Relaxed surfaces of SmP3O9 (C2221)

Miller indices refer to the conventional cell with roughly a = 8.5 Å, b = 11.1 Å, c = 7.2 Å. A slab's termination, or an adsorbate's site, needn't be the most stable one. Unless it was free, the lattice is the bulk crystal's, which may come from another functional.

A (110) slab (36 O, 12 P and 4 Sm atoms), relaxed in r2SCAN+rVV10:
52
Lattice="6.9645 0 0 0 7.2012 0 0 0 27.2647" pbc="T T F"
O 2.98 6.007 7.737
O 0.01 6.812 7.923
O 2.571 1.387 7.998
Sm 2.42 3.751 8.131
O 4.645 3.415 8.329
O 0.172 3.792 8.309
P 3.161 0.096 8.486
O 4.698 0.408 8.723
P 5.844 3.952 9.03
P 6.1 6.897 9.089
O 5.543 5.413 9.514
O 2.596 6.968 9.953
O 2.365 3.99 10.327
O 6.556 0.295 10.383
O 5.986 3.205 10.443
O 3.283 1.827 11.093
P 2.956 0.28 11.411
P 2.797 3.252 11.562
O 4.222 6.877 11.889
P 5.699 3.541 11.959
O 4.164 3.911 12.046
O 1.744 0.163 12.255
O 6.442 4.748 12.451
O 6.024 2.299 12.733
O 1.854 3.199 12.69
Sm 6.424 7.141 12.664
O 0.94 5.899 14.532
Sm 0.541 3.541 14.601
O 5.11 6.8 14.574
O 0.523 1.147 14.814
O 5.221 3.764 15.01
O 2.8 0.311 15.219
P 1.266 7.142 15.305
O 2.743 3.276 15.376
P 4.168 6.853 15.702
P 4.008 3.881 15.854
O 3.681 5.427 16.172
O 0.978 6.805 16.822
O 4.6 0.389 16.938
O 0.408 3.896 16.882
O 4.368 3.367 17.312
O 1.422 1.812 17.751
P 1.121 0.351 18.234
P 0.864 3.297 18.175
O 2.267 4.009 18.542
P 3.803 3.697 18.778
O 2.32 7.016 18.936
O 6.793 0.191 18.956
Sm 4.545 0.151 19.133
O 6.955 3.211 19.342
O 4.394 4.987 19.267
O 3.985 2.407 19.528

A (011) slab (72 O, 24 P and 8 Sm atoms), relaxed in r2SCAN+rVV10 with the first 48 atoms held:
104
Lattice="8.4631 0 0 0 13.2004 0 0 0 29.4954" pbc="T T F"
O 5.522 8.104 12.08
O 2.886 2.986 12.231
O 7.173 1.091 12.348
O 5.393 2.789 12.283
O 4.084 10.522 12.32
P 4.127 3.762 12.454
O 4.232 13.057 12.463
O 1.345 9.9 12.713
O 7.302 9.772 12.872
Sm 1.032 1.964 13.239
P 6.333 1.964 13.239
Sm 3.2 8.564 13.239
P 6.361 8.564 13.239
O 7.302 7.357 13.606
O 1.345 7.229 13.765
P 4.127 0.166 14.024
O 4.232 4.072 14.015
O 7.173 2.837 14.129
O 2.886 0.942 14.247
O 5.393 1.14 14.195
O 4.084 6.607 14.158
O 5.522 9.025 14.398
P 0.104 7.119 14.565
O 0.147 0.332 14.657
O 4.379 12.161 14.839
P 4.336 5.374 14.93
O 1.291 3.468 15.098
O 7.118 11.551 15.248
O 8.316 5.886 15.338
O 1.161 11.353 15.301
O 2.941 9.655 15.366
O 0 8.421 15.481
P 8.359 12.327 15.472
O 5.577 5.264 15.73
O 3.07 5.136 15.89
P 2.13 3.928 16.257
Sm 7.431 3.928 16.257
P 2.102 10.529 16.257
Sm 5.263 10.529 16.257
O 3.07 2.721 16.623
O 5.577 2.593 16.783
P 8.359 8.731 17.042
O 0 12.637 17.033
O 2.941 11.402 17.147
O 8.316 1.971 17.175
O 1.161 9.704 17.212
O 7.118 9.507 17.265
O 1.291 4.389 17.415
O 1.359 2.356 7.46
O 0.179 9.65 8.642
P 1.053 2.29 8.873
O 1.153 7.366 9.198
O 7.08 7.678 9.21
O 3.401 6.194 9.322
O 0.995 12.546 9.268
O 8.205 1.765 9.435
P 8.384 8.427 9.377
O 1.157 3.771 9.543
O 2.304 1.435 9.664
P 2.268 6.757 10.137
P 1.902 0.006 10.244
O 7.515 5.141 10.264
Sm 5.543 6.477 10.313
Sm 7.484 13.036 10.379
O 3.13 12.222 10.483
P 0.359 4.523 10.692
O 5.529 11.878 10.702
O 1.45 5.674 10.982
O 0.006 8.608 11.013
O 2.818 7.739 11.136
O 8.268 11.132 11.133
P 4.283 11.775 11.518
O 1.228 0.295 11.584
O 4.47 4.972 11.661
O 0.247 3.688 11.921
P 0.114 9.915 11.897
P 4.345 2.578 17.598
O 4.479 8.805 17.574
O 0.238 7.521 17.834
O 5.459 12.198 17.912
P 0.052 0.718 17.977
O 4.037 1.361 18.362
O 7.05 4.754 18.359
O 4.238 3.885 18.482
O 5.681 6.818 18.513
O 1.297 0.615 18.794
P 4.591 7.97 18.803
O 7.361 0.271 19.013
Sm 3.252 12.657 19.117
Sm 1.312 6.016 19.182
O 3.284 7.352 19.232
P 6.134 12.487 19.252
P 6.499 5.736 19.358
O 6.536 11.058 19.832
O 5.388 8.722 19.953
P 4.153 4.066 20.119
O 3.973 10.727 20.061
O 7.633 6.299 20.173
O 5.227 13.147 20.228
O 2.849 4.814 20.285
O 5.384 5.127 20.298
P 5.284 10.203 20.623
O 4.411 2.842 20.853
O 5.59 10.137 22.035

A (130) slab (72 O, 24 P and 8 Sm atoms), relaxed in r2SCAN+rVV10:
104
Lattice="7.2012 0 0 0 13.8475 0 0 0 31.9352" pbc="T T F"
O 7.065 10.379 7.73
O 3.922 9.847 7.953
O 3.59 12.236 8.946
P 4.066 10.807 9.022
P 6.978 10.523 9.166
O 6.166 0.019 9.442
O 5.501 10.88 9.741
O 0.557 11.863 9.688
O 1.522 0.269 9.923
Sm 3.886 0.368 9.909
O 0.249 9.434 10.121
P 0.235 13.36 10.054
O 3.241 10.227 10.378
O 6.686 2.563 10.958
O 3.687 2.301 11.252
O 7.068 13.256 11.638
P 3.565 9.594 11.729
O 4.747 8.64 11.802
O 4.096 13.115 11.824
O 3.346 4.642 12.241
Sm 7.151 8.717 12.183
O 2.351 8.83 12.229
O 1.901 12.058 12.303
P 6.751 2.878 12.377
P 3.83 3.236 12.397
O 0.297 4.333 12.6
O 5.971 6.415 12.621
O 3.931 10.769 12.737
O 6.941 10.932 12.666
P 0.381 12.28 12.753
P 3.375 12.266 12.819
O 5.302 3.296 12.983
O 1.193 6.59 13.062
Sm 3.6 6.789 13.091
P 7.169 5.715 13.224
O 0.157 1.971 13.393
O 3.08 2.576 13.668
O 0.31 12.979 14.06
O 3.42 12.7 14.225
O 6.791 8.646 14.501
O 6.803 5.503 14.745
O 3.675 8.39 14.752
O 3.9 5.561 15.003
O 4.72 1.164 15.093
P 3.466 1.981 15.08
Sm 7.067 0.946 15.426
O 1.711 4.543 15.471
O 2.261 1.227 15.575
O 6.812 3.274 15.924
P 6.788 9.105 15.91
O 0.145 10.594 15.941
O 3.746 3.253 15.994
P 0.193 4.63 15.955
P 3.187 4.743 16.025
P 3.794 9.217 15.981
O 3.212 10.573 16.012
O 5.862 12.621 16.36
O 5.312 9.304 16.464
Sm 3.466 12.902 16.509
O 1.12 12.683 16.842
O 0.299 8.286 16.932
P 7.067 11.867 16.856
O 0.074 5.458 17.183
O 3.202 8.344 17.191
O 3.19 5.202 17.434
O 7.02 1.147 17.71
O 3.911 0.868 17.875
O 6.681 11.271 18.267
O 3.758 11.877 18.542
P 3.569 8.133 18.711
Sm -0.001 7.059 18.845
O 4.793 7.257 18.873
O 1.702 10.551 18.952
P 6.976 1.581 19.116
P 3.982 1.568 19.182
O 0.33 3.078 19.198
O 3.341 2.916 19.269
O 2.37 7.432 19.315
O 3.898 9.514 19.335
P 0.23 10.612 19.538
O 5.502 1.789 19.633
P 3.15 10.969 19.558
O 5.952 5.018 19.707
O 6.947 9.206 19.694
Sm 3.55 5.131 19.752
O 0.496 0.733 20.112
O 1.146 5.208 20.134
P 7.166 4.254 20.206
O 3.467 0.591 20.297
O 0.087 11.547 20.683
O 3.086 11.284 20.977
O 6.841 3.62 21.558
O 3.85 4.414 21.815
P 3.835 0.488 21.882
Sm 0.286 13.479 22.026
O 5.123 13.578 22.013
O 4.157 1.985 22.247
O 1.9 2.968 22.194
O 2.566 13.829 22.493
P 3.377 3.325 22.769
P 0.465 3.04 22.913
O 7.19 1.611 22.989
O 0.322 4 23.983
O 3.464 3.469 24.205

A (010) slab (36 O, 12 P and 4 Sm atoms), relaxed in r2SCAN+rVV10:
52
Lattice="7.2012 0 0 0 8.4631 0 0 0 27.7715" pbc="T T F"
O 6.98 0.128 7.668
O 3.822 8.336 7.668
P 3.944 0.194 9.069
P 6.858 8.269 9.069
O 5.401 0 9.737
O 3.436 1.488 9.668
O 0.165 6.975 9.668
O 0.407 1.011 9.968
O 3.193 7.452 9.968
O 6.051 2.974 10.736
O 4.751 5.489 10.736
P 0.056 2.089 11.008
P 3.545 6.374 11.008
O 1.26 2.993 11.192
Sm 3.651 3.131 11.164
Sm 7.15 5.332 11.164
O 2.341 5.47 11.192
O 6.921 1.304 12.357
O 3.881 7.159 12.357
O 1.8 0 12.483
O 3.941 1.245 12.493
O 6.86 7.218 12.493
P 3.294 0.021 13.034
P 0.306 8.442 13.034
O 3.869 4.033 13.27
O 6.932 4.43 13.27
O 0.269 0.198 14.502
O 3.332 8.265 14.502
P 6.895 4.211 14.737
P 3.907 4.252 14.737
O 0.341 2.986 15.279
O 5.401 4.232 15.289
O 3.26 5.477 15.279
O 3.32 2.927 15.414
O 0.281 5.536 15.414
Sm 0.051 1.1 16.608
O 4.86 1.238 16.579
O 5.941 7.225 16.579
Sm 3.55 7.363 16.608
P 3.656 2.143 16.764
P 7.146 6.321 16.764
O 2.45 1.258 17.036
O 1.151 7.205 17.036
O 4.008 3.221 17.804
O 6.794 5.242 17.804
O 1.8 4.232 18.035
O 7.036 2.744 18.104
O 3.765 5.719 18.104
P 0.343 4.038 18.702
P 3.257 4.425 18.702
O 3.379 4.104 20.104
O 0.222 4.359 20.104

A (001) slab (36 O, 12 P and 4 Sm atoms), relaxed in r2SCAN+rVV10 with the first 26 atoms held:
52
Lattice="6.9645 0 0 -1.8224 6.7219 0 0 0 31.3725" pbc="T T F"
P 4.045 2.102 12.23
O 2.314 5.02 12.202
O 5.353 1.418 12.256
O 0.637 3.147 12.266
Sm 0.627 0.82 12.553
P 3.848 5.03 12.553
O 2.871 1.438 12.841
O 4.24 3.547 12.905
P 0.971 4.454 12.876
O -0.032 5.538 12.851
O 4.163 5.846 13.776
O 1.504 4.177 14.354
O 0.589 1.175 14.931
O 2.828 1.702 15.803
P 1.097 4.62 15.831
O 4.505 3.575 15.866
O -0.211 5.304 15.856
P 1.294 1.692 16.154
Sm 4.515 5.902 16.154
O 2.271 5.284 16.441
O 5.174 1.184 16.451
P 4.171 2.268 16.477
O 0.903 3.175 16.505
O 0.98 0.876 17.377
O 3.638 2.545 17.954
O 4.553 5.547 18.532
O 0.656 0.728 7.834
O 2.811 1.652 8.591
O 4.409 3.654 8.708
P 1.204 1.686 8.911
O 0.761 3.081 9.001
Sm 4.625 6.042 9.082
O 5.103 1.168 9.197
P 4.091 2.284 9.241
O 0.996 0.794 10.206
O 3.64 2.539 10.756
O 4.547 5.554 11.328
O 5.601 1.751 19.309
P 4.209 2.21 19.403
O 2.333 5.071 19.36
O -0.081 5.5 19.613
Sm 0.624 0.814 19.847
P 3.85 5.12 19.774
O 3.222 1.195 20.026
O 4.117 3.571 20.17
P 1.037 4.772 20.268
O 0.957 3.305 20.482
O 4.222 5.988 20.915
O 1.481 5.63 21.562
P 3.111 0.499 21.772
O 1.646 0.734 21.889
O 4.191 1.126 22.499

A (110) slab (54 O, 18 P and 6 Sm atoms), relaxed in r2SCAN+rVV10 with the first 30 atoms held:
78
Lattice="6.9645 0 0 0 7.2012 0 0 0 33.9866" pbc="T T F"
Sm 6.338 0 12.813
O 5.985 2.378 12.757
Sm 0.627 3.601 14.452
O 0.98 5.978 14.508
O 0.589 1.223 14.807
O 5.174 6.904 14.817
O 2.871 3.313 15.07
O 5.353 3.898 15.051
P 1.294 0 15.324
O 2.828 0.351 15.334
P 4.045 3.924 15.735
P 4.171 6.878 15.9
O 3.638 5.401 16.177
O 0.637 3.888 16.779
O 0.903 6.85 16.807
O 4.505 0.287 17.207
O 4.24 3.249 17.179
O 1.504 1.8 17.809
P 0.971 3.278 18.086
P 1.097 0.323 18.252
P 3.848 3.601 18.663
O 2.314 3.952 18.652
O 6.754 0.298 18.936
O 2.271 6.914 18.916
O 6.933 3.303 19.17
O 4.553 4.823 19.18
Sm 4.515 0 19.535
O 4.163 2.378 19.479
Sm 5.769 3.601 21.174
O 6.122 5.978 21.23
O 2.955 6.045 7.76
O 2.546 1.413 8.057
Sm 2.433 3.771 8.052
O 0.055 6.899 8.062
O 4.672 3.451 8.26
O 0.192 3.852 8.347
P 3.149 0.121 8.529
O 4.689 0.444 8.708
P 5.835 3.994 9.019
P 6.069 6.944 9.171
O 5.496 5.443 9.508
O 2.637 6.966 10.01
O 2.475 4.014 10.216
O 5.928 3.244 10.441
O 6.417 0.309 10.508
O 3.315 1.846 11.098
P 2.907 0.325 11.472
P 2.81 3.286 11.479
P 5.664 3.604 11.955
O 4.126 3.957 12.068
O 4.117 6.913 12.077
O 1.642 0.286 12.238
O 6.404 4.82 12.434
O 1.764 3.261 12.51
O 3.378 6.862 21.477
O 5.703 1.219 21.553
O 3.5 3.886 21.749
O 1.016 0.357 21.918
O 1.025 3.312 21.91
P 6.443 0.004 22.031
P 2.235 3.926 22.514
P 2.332 6.886 22.507
O 1.827 5.447 22.889
O 5.69 3.91 23.479
O 6.178 6.845 23.545
O 2.667 0.414 23.771
O 2.505 3.365 23.977
O 6.611 1.843 24.478
P 6.037 3.343 24.816
P 6.272 0.394 24.967
O 0.453 4.044 25.279
P 1.993 3.722 25.457
O 4.95 0.252 25.64
O 0.47 7.051 25.727
Sm 2.709 0.17 25.934
O 5.087 3.299 25.924
O 2.596 5.014 25.93
O 2.187 2.444 26.227
